Relaxed structures: In0.6875Ga0.3125As0.3125P0.6875/InP on InP(001)

Each layer is strained to the substrate's lattice, and an alloy is one quasirandom cell.

A superlattice of the two layers (As6Ga9In39P42), relaxed in r2SCAN:
96
Lattice="8.3226 0 0 0 8.3226 0 0 0 34.8284" pbc="T T T"
Ga 0.055 4.111 0.727
In 4.122 4.131 0.702
In 0.012 0.045 0.789
Ga 4.156 0.063 0.771
P 6.13 0.113 2.141
P 1.994 4.059 2.124
As 6.337 4.066 2.11
P 2.2 0.107 2.166
Ga 2.096 2.101 3.514
Ga 6.225 2.058 3.533
In 2.105 6.225 3.514
In 6.219 6.278 3.522
P 8.321 2.056 4.788
P 4.166 2.179 4.858
P 0 6.267 4.925
P 4.165 6.147 5.01
In 4.16 0.034 6.338
Ga 4.208 4.133 6.287
In 8.28 4.135 6.308
In 0.004 0.028 6.353
As 2.2 4.166 7.722
P 6.12 4.164 7.722
P 2.08 8.317 7.811
P 6.244 8.319 7.817
In 6.209 2.104 9.233
In 2.105 2.057 9.263
In 6.176 6.223 9.294
In 2.141 6.268 9.324
As 4.164 1.973 10.837
As 8.315 2.184 10.78
As 8.317 6.127 10.846
P 4.163 6.361 10.895
In 4.119 4.177 12.245
In 8.309 0.029 12.271
Ga 0.046 4.116 12.282
Ga 4.164 8.32 12.3
P 2.169 0.081 13.65
P 6.144 0.08 13.669
P 1.989 4.067 13.671
As 6.329 4.071 13.672
Ga 2.083 2.066 15.013
Ga 6.229 2.028 15.057
In 2.07 6.243 15.056
In 6.24 6.279 15.099
P 0.005 2.04 16.323
P 4.147 2.084 16.334
P 4.143 6.23 16.525
P 0.007 6.259 16.532
In 0.01 0.047 17.937
In 4.146 0.044 17.907
In 4.156 4.106 17.918
In 8.321 4.098 17.884
P 2.085 0.024 19.413
P 6.232 0.024 19.388
P 2.069 4.128 19.388
P 6.247 4.129 19.383
In 6.241 6.237 20.842
In 2.079 2.083 20.907
In 6.24 2.078 20.897
In 2.078 6.232 20.851
P 4.162 6.237 22.336
P 8.319 6.239 22.339
P 4.162 2.081 22.375
P 8.318 2.079 22.375
In 4.162 4.168 23.838
In 8.321 4.168 23.839
In -0.001 8.313 23.838
In 4.161 8.312 23.836
P 2.082 4.164 25.32
P 6.24 4.164 25.319
P 2.08 8.321 25.321
P 6.242 8.32 25.321
In 2.083 2.082 26.805
In 6.242 2.083 26.802
In 2.083 6.241 26.802
In 6.243 6.24 26.799
P -0.001 2.094 28.29
P 4.165 2.078 28.293
P -0.001 6.233 28.277
P 4.165 6.248 28.279
In 8.319 8.317 29.741
In 0.001 4.172 29.788
In 4.166 4.172 29.76
In 4.172 8.316 29.778
P 2.064 8.308 31.225
P 2.1 4.184 31.256
P 6.229 4.183 31.264
P 6.266 8.308 31.252
In 2.083 2.069 32.683
In 6.249 2.08 32.708
In 2.082 6.263 32.754
In 6.251 6.251 32.778
P 4.155 1.972 34.16
P 0.018 2.168 34.173
P 0.018 6.154 34.275
P 4.155 6.373 34.261
